Relaxed structures from a DFT study of an O vacancy near the interface of amorphous HfO2 on amorphous InGa3Zn2O8

They can include metastable forms and reference structures, such as a clean host or a free molecule. Learned potentials proposed many of the starting structures, and made any amorphous part.

A periodic cell (Ga60Hf80In20O319Zn40), relaxed in HSE06:
519
Lattice="11 11 0 -11 11 0 0 0 25.96" pbc="T T T"
O -4.773 8.386 0.001
O 6.262 8.38 0.018
Ga 0.859 4.838 0.141
Ga 0.848 15.857 0.166
O 0.629 1.342 0.402
O 0.663 12.4 0.493
Ga -9.218 9.353 0.56
Ga 1.786 9.388 0.583
O 4.514 5.751 0.734
O -6.726 10.983 0.663
O 4.276 11.002 0.683
O 4.47 16.747 0.725
O 0.526 19.033 0.828
O -0.716 5.85 0.91
O 0.389 8.173 0.892
O -7.579 8.457 0.914
O 3.416 8.466 0.899
Zn -6.259 12.885 0.981
Zn 4.722 12.909 1.021
O -0.769 16.831 0.963
In -1.25 2.443 1.105
In -1.218 13.431 1.196
O -3.292 9.931 1.267
O 7.681 9.99 1.286
O 1.819 5.512 1.621
O -3.852 5.824 1.687
Zn -3.71 11.812 1.663
Zn 7.269 11.872 1.686
O 1.796 16.483 1.667
O -3.805 16.83 1.712
Zn -3.973 7.946 1.768
Zn 7.077 7.955 1.784
In -1.222 9.718 1.782
In 9.752 9.825 1.84
O -9.991 10.354 1.949
O 1.089 10.386 2.002
Ga -6.52 9.766 2.087
Ga 4.498 9.781 2.103
Ga -9.612 12.284 2.15
O -4.821 13.609 2.134
O 6.199 13.624 2.147
Zn -5.305 15.572 2.066
Zn 5.662 15.578 2.068
Ga 0.508 6.758 2.239
Ga 1.396 12.303 2.243
O -7.865 13.023 2.185
O -2.064 7.722 2.349
O 3.135 13.056 2.253
Ga 0.485 17.738 2.282
O -1.988 18.824 2.339
O 0.58 3.031 2.401
In 3.477 6.75 2.431
In 3.438 17.762 2.442
O -2.101 3.735 2.544
Ga -2.138 5.623 2.521
O -1.626 11.759 2.475
O 9.334 11.865 2.479
O 0.525 13.995 2.639
O -2.13 14.666 2.642
Ga -2.104 16.551 2.555
Zn 2.598 3.842 2.696
Zn 2.529 14.866 2.778
O -5.795 8.078 2.855
O 5.215 8.079 2.851
O -5.227 11.041 2.97
O 5.769 11.06 2.996
O 1.745 7.816 3.106
O 1.695 18.826 3.159
O 4.213 4.905 3.364
O 4.216 15.939 3.377
O -0.424 5.807 3.527
O -7.68 10.164 3.465
O 3.366 10.156 3.516
Zn -3.544 13.819 3.617
Zn 7.532 13.905 3.611
O -0.432 16.773 3.57
Ga -9.516 9.639 3.729
Ga 1.558 9.595 3.727
Zn -6.97 12.004 3.7
Zn 4.066 12.016 3.739
Ga 0.136 4.079 3.886
O -0.7 9.499 3.927
O -0.708 20.644 3.994
O 1.128 11.726 4.148
O -9.843 11.756 4.078
Ga 0.099 15.06 4.176
O -2.828 5.989 4.309
O -2.844 17.058 4.28
In -1.985 7.888 4.5
Ga -4.266 10.637 4.457
Ga 6.748 10.648 4.473
In -0.938 11.525 4.48
In 10.077 11.795 4.508
In -1.953 18.949 4.484
O 1.874 4.301 4.553
O 1.916 15.372 4.626
Ga -5.588 7.872 4.711
Ga 5.431 7.878 4.707
O -3.919 8.876 4.687
O 7.085 8.881 4.681
O 3.471 6.909 4.879
O -2.958 11.966 4.9
O 3.503 17.956 4.889
O -0.762 2.969 5.042
O 8.024 11.954 4.955
O 6.583 14.55 5.108
O -4.41 14.56 5.112
Ga 3.443 5.067 5.153
Ga 3.502 16.109 5.18
O 3.659 12.945 5.316
O -7.332 12.951 5.278
Ga -3.8 16.198 5.54
Ga -3.808 5.173 5.582
O 1.596 9.257 5.58
O 1.608 20.319 5.59
O -5.1 6.447 5.728
O 5.879 6.436 5.711
O 5.865 11.238 5.977
O -5.124 11.264 5.953
In -9.11 12.236 6.023
Ga 2.773 8.015 6.146
In 1.892 12.21 6.057
Ga 2.769 19.062 6.144
Zn -5.968 13.914 6.179
Zn 5.042 13.898 6.196
O -6.418 8.722 6.35
O 4.578 8.687 6.344
O -1.281 7.876 6.449
O -1.264 18.89 6.441
O -0.235 11.265 6.525
Ga -0.531 14.506 6.533
O -0.201 0.331 6.562
Zn 0.031 9.258 6.742
Ga -3.555 12.16 6.727
Zn 0 20.325 6.684
Ga -0.556 3.397 6.811
O 4.047 4.538 6.831
Ga 7.442 12.103 6.769
O 4.099 15.554 6.848
Ga -6.248 10.41 7.106
Ga 4.747 10.37 7.113
O 1.046 2.634 7.324
O -0.468 5.139 7.307
O -3.07 5.187 7.296
O 0.929 13.57 7.306
O -3.075 16.224 7.253
Zn 5.679 7.228 7.415
Zn -5.331 7.264 7.421
O -7.968 11.015 7.389
O 3.025 10.969 7.389
O -1.928 13.385 7.383
O -0.497 16.127 7.427
O -1.917 2.329 7.582
Ga -1.887 6.61 7.633
O -4.694 13.349 7.565
O 6.315 13.319 7.586
Ga -1.862 17.615 7.626
O 2.056 7.41 7.717
O 2.06 18.442 7.717
O -2.709 10.825 7.771
O 8.306 10.766 7.791
Ga -1.112 11.772 8.114
O -3.583 7.675 8.219
O 7.412 7.658 8.237
Ga 9.911 11.651 8.205
Zn 0.926 5.885 8.286
Zn 0.927 16.922 8.304
O -5.215 10.419 8.604
O 5.781 10.398 8.611
In -3.272 14.632 8.633
In -3.317 3.605 8.695
O 0.456 9.754 8.657
O 0.412 20.826 8.666
Ga 4.226 4.676 8.767
Ga -3.536 9.449 8.833
Ga 4.211 15.683 8.783
O -6.44 6.679 8.895
O 4.554 6.653 8.888
Ga 7.449 9.422 8.861
Ga 2.216 10.325 8.919
Ga -8.793 10.352 8.904
Zn 1.785 2.67 9.028
Zn 1.732 13.687 8.985
O 3.737 13.892 9.131
O -0.8 6.894 9.217
Zn 5.468 12.539 9.189
Zn -5.506 12.559 9.18
O -7.222 13.89 9.156
O -0.797 17.95 9.23
Ga 2.857 7.382 9.458
Ga 2.868 18.412 9.455
O 2.373 5.464 9.607
O -7.531 9.2 9.587
O 3.468 9.165 9.602
O -4.964 15.641 9.555
O 6.008 15.642 9.581
O 2.389 16.488 9.607
O 1.937 11.789 9.946
Ga -0.267 8.686 10.009
O -9.032 11.791 9.979
O -1.09 12.038 9.96
O 9.909 12.004 10.036
O -3.786 13.081 10.046
Ga -0.272 19.716 10.023
O -2.039 9.343 10.105
O 8.945 9.351 10.137
O 7.174 13.056 10.108
In 6.332 6.645 10.192
In -4.675 6.655 10.196
O -2.123 15.184 10.419
O -2.137 4.165 10.454
O -4.564 8.848 10.464
O 6.428 8.837 10.485
O 1.344 7.819 10.613
O 1.357 18.854 10.605
Ga -1.444 5.87 10.686
Ga -6.115 9.909 10.669
Ga 4.871 9.892 10.683
Ga -1.434 16.887 10.671
O 1.116 3.159 10.763
O -6.137 11.731 10.779
O 4.795 11.711 10.758
O 1.141 14.163 10.753
Ga 8.317 11.941 11.02
Ga -2.671 11.963 10.978
Zn -10.506 11.468 11.138
Zn 0.458 11.454 11.091
O -2.847 6.874 11.16
In -7.665 13.005 11.206
In 3.28 13.012 11.18
O -2.848 17.867 11.174
Ga 1.842 4.811 11.41
Ga 1.858 15.823 11.403
Zn -3.747 14.502 11.527
Zn 7.251 14.478 11.579
O 3.531 4.022 11.705
O -0.026 5.333 11.703
Ga -3.038 8.832 11.654
Ga 7.953 8.818 11.68
O 3.546 15.027 11.691
O -0.016 16.336 11.685
O 0.093 9.607 11.836
O 0.097 20.614 11.85
O -5.898 6.678 11.88
O 5.096 6.675 11.868
In -0.71 3.153 12.047
In -0.705 14.165 12.023
O -3.284 10.713 12.175
O 7.688 10.698 12.214
O -6.451 9.398 12.384
O 4.543 9.389 12.399
Ga 4.734 5.06 12.526
Ga 1.143 8.039 12.494
O -2.615 13.123 12.467
O 8.382 13.105 12.507
Ga 4.74 16.059 12.531
Ga 1.148 19.046 12.491
O 0.006 1.299 12.829
O 2.111 6.323 12.83
O 0.006 12.3 12.789
O 2.117 17.327 12.82
O -8.17 11.959 12.921
O 2.828 11.967 12.92
O -4.771 15.105 12.961
O 6.236 15.121 12.993
Zn -5.29 8.074 13.185
Zn 5.703 8.061 13.191
O 1.28 3.728 13.347
O -3.385 8.276 13.345
O 1.285 14.729 13.333
O -0.395 7.418 13.419
O 7.608 8.252 13.368
O -0.393 18.418 13.408
Zn -0.596 10.432 13.45
Zn 10.399 10.422 13.469
Zn -7.534 10.23 13.624
Zn 3.456 10.237 13.621
O -1.287 4.207 13.822
O -1.28 15.208 13.806
Hf 0.257 5.528 13.881
Hf 0.261 16.531 13.866
Hf 1.586 1.951 14.104
O 2.119 8.622 14.052
Hf -3.572 11.804 14.066
Hf 7.427 11.802 14.097
Hf 1.571 12.949 14.093
O 2.126 19.622 14.05
O 4.312 5.247 14.371
O 4.302 16.241 14.376
Zn -2.065 7.505 14.515
Zn -2.072 18.467 14.526
Hf 3.187 6.926 14.709
O -2.061 10.688 14.707
O 8.938 10.683 14.731
O -5.254 13.018 14.7
O 5.742 13.026 14.723
Hf 3.191 17.927 14.705
O -6.065 7.937 14.963
O 4.929 7.938 14.969
Hf -5.254 15.009 15.035
O -10.461 10.777 15.063
O 0.537 10.79 15.056
Hf 5.736 15.015 15.056
O -4.853 10.614 15.265
O 6.134 10.617 15.279
O -2.516 13.131 15.318
O 8.493 13.132 15.343
O 1.669 5.684 15.373
O 1.667 16.687 15.362
O -7.689 10.586 15.526
O 3.306 10.58 15.525
O -7.943 13.449 15.496
O 3.032 13.44 15.499
O -3.676 5.051 15.619
O -0.914 5.946 15.627
O -3.665 16.048 15.583
O -0.917 16.947 15.612
O 0.438 2.172 15.769
Hf -1.863 4.092 15.818
O 0.405 13.188 15.751
Hf -1.858 15.084 15.8
O -3.026 7.905 16.141
Hf -1.054 11.842 16.099
Hf 9.96 11.843 16.11
Hf -6.377 11.983 16.108
Hf 4.605 11.983 16.113
Hf -9.412 9.451 16.153
Hf 1.581 9.454 16.151
O -3.04 18.887 16.155
Hf -4.826 8.851 16.425
Hf 6.169 8.853 16.43
O 2.717 7.682 16.598
O 2.724 18.676 16.597
O 0.007 8.106 16.718
O 0.007 19.102 16.712
O -5.574 14.931 17.023
O 5.405 14.935 17.044
O -0.039 4.101 17.06
Hf 0.682 6.193 17.086
Hf 1.824 13.977 17.149
O -0.043 15.111 17.054
Hf 0.68 17.193 17.075
Hf 1.846 2.981 17.154
O 5.487 7.173 17.548
O -0.904 10.379 17.498
O 10.108 10.371 17.497
O -5.502 7.169 17.553
O -5.037 12.196 17.611
O 5.934 12.19 17.622
O -2.551 4.254 17.734
Hf -1.862 8.481 17.744
O -2.551 15.272 17.712
Hf -1.863 19.484 17.739
Hf -4.153 5.592 17.821
Hf -4.149 16.611 17.799
O -1.459 1.815 17.89
O -6.055 9.695 17.915
O -3.513 9.671 17.906
O 4.947 9.689 17.931
O 7.489 9.682 17.906
O -8.838 10.079 17.896
O 2.156 10.091 17.89
O -1.475 12.835 17.874
O -7.484 12.864 17.881
O 3.486 12.864 17.889
O 2.178 4.821 18.012
O 2.169 15.814 18.009
Hf -7.307 8.063 18.436
Hf 3.687 8.064 18.437
O 1.078 1.772 18.562
O 1.039 12.765 18.556
O -2.756 6.824 18.678
O -2.758 17.837 18.682
Hf -5.71 13.828 18.8
Hf 5.262 13.816 18.809
Hf -0.933 3.626 18.91
O -0.242 5.741 18.92
Hf -0.945 14.644 18.901
O -0.245 16.755 18.911
O 1.658 7.497 18.988
O 1.664 18.503 18.99
Hf -4.592 10.921 19.206
Hf 6.392 10.914 19.216
Hf -0.925 11.426 19.244
Hf 10.061 11.39 19.258
Hf -8.316 11.489 19.306
Hf 2.657 11.489 19.319
O 6.094 15.72 19.444
O -4.926 15.757 19.411
O -0.868 8.404 19.549
O -0.866 19.432 19.545
O 3.832 6.432 19.665
O 3.834 17.419 19.657
O -4.08 13.091 19.809
O 6.896 13.069 19.806
Hf 1.778 5.605 19.922
Hf 1.773 16.612 19.916
O -6.362 11.92 19.98
O 4.606 11.921 19.993
O -7.732 9.399 20.093
O 3.258 9.403 20.091
O -2.635 10.794 20.105
O 8.347 10.789 20.119
O -10.22 10.778 20.173
O 0.767 10.76 20.164
O 0.743 3.875 20.327
O -2.126 4.499 20.295
O 0.722 14.892 20.336
O -2.143 15.518 20.27
O -1.107 2.051 20.446
Hf -1.543 6.486 20.448
O -6.799 14.425 20.432
O 4.173 14.429 20.435
Hf -1.546 17.494 20.444
Hf 0.96 8.752 20.506
O -1.131 13.075 20.459
Hf 0.966 19.763 20.506
O -4.864 9.731 20.906
O 6.127 9.74 20.932
O -8.61 12.569 21.131
O 2.336 12.59 21.144
Hf 4.738 5.314 21.169
Hf 4.715 16.312 21.185
O 0.404 6.773 21.275
O -2.949 7.668 21.323
Hf -3.392 14.253 21.296
Hf 7.558 14.268 21.272
O 0.399 17.788 21.266
O -2.945 18.678 21.329
Hf 0.584 2.245 21.511
Hf 0.545 13.295 21.557
O 2.66 5.586 21.744
O 2.644 16.596 21.742
Hf -2.914 9.616 21.783
Hf 8.088 9.62 21.808
Hf -6.628 9.043 21.866
Hf 4.363 9.045 21.87
O -0.738 9.445 21.929
O -0.744 20.471 21.928
O -4.39 4.909 21.99
O -5.732 7.172 22.001
O 5.275 7.176 22.01
Hf -6.771 12.994 21.995
Hf 4.187 12.999 22.001
O -4.37 15.905 21.972
O 2.276 8.43 22.138
O 2.268 19.436 22.145
O -1.889 5.721 22.517
O -6.733 10.957 22.535
O 4.22 10.962 22.539
O -4.763 13.145 22.522
O 6.197 13.152 22.515
O -1.877 16.706 22.494
O -2.324 2.778 22.895
Hf -3.794 6.68 22.949
O -2.285 13.79 22.933
O -6.763 14.955 22.892
O 4.21 14.96 22.899
Hf -3.78 17.673 22.949
O 0.487 3.425 23.112
Hf 1.632 6.761 23.068
Hf 1.608 17.768 23.068
O 0.428 0.91 23.231
O 0.482 14.46 23.164
O 0.398 11.933 23.266
O -3.905 8.726 23.427
O 7.136 8.716 23.466
O -2.356 10.728 23.47
O 8.658 10.728 23.5
Hf -0.358 10.136 23.725
Hf -0.353 21.137 23.738
Hf -1.321 4.305 23.802
Hf -1.339 15.354 23.866
O 0.369 8.211 23.996
O -6.768 8.914 24.014
O 4.239 8.928 24.024
O -7.833 12.692 24.017
O 3.151 12.708 24.037
O 0.313 19.199 23.975
O 3.086 6.348 24.415
Hf -3.889 13.214 24.429
Hf 7.078 13.229 24.411
O 3.069 17.345 24.401
O 0.285 5.777 24.472
O -5.243 5.964 24.462
O 5.767 5.968 24.46
O 0.281 16.79 24.516
Hf -7.074 10.85 24.565
Hf 3.92 10.867 24.575
Hf 1.274 2.145 24.669
O -4.904 11.311 24.731
O 6.075 11.317 24.71
Hf 1.259 13.152 24.714
O -2.568 17.678 24.742
Hf 4.138 4.478 24.764
O -2.603 6.762 24.76
Hf 4.113 15.477 24.777
O -2.988 3.996 24.959
O -9.081 10.309 24.976
O 1.906 10.347 25
O -3.014 14.994 24.978
Hf -3.528 9.888 25.105
Hf 7.478 9.929 25.134
O 2.321 3.808 25.443
Hf -0.821 7.343 25.37
Hf -6.414 7.445 25.355
Hf 4.609 7.458 25.355
O -5.592 14.007 25.404
O 5.401 14.016 25.419
Hf -0.827 18.361 25.414
O -0.34 3.483 25.509
O -1.42 9.413 25.458
O 2.306 14.816 25.468
O -1.402 20.419 25.519
O -0.355 14.49 25.568
Zn -3.788 5.523 25.778
Zn -3.794 16.531 25.8
O -2.765 12.396 25.939
O 8.208 12.377 25.896
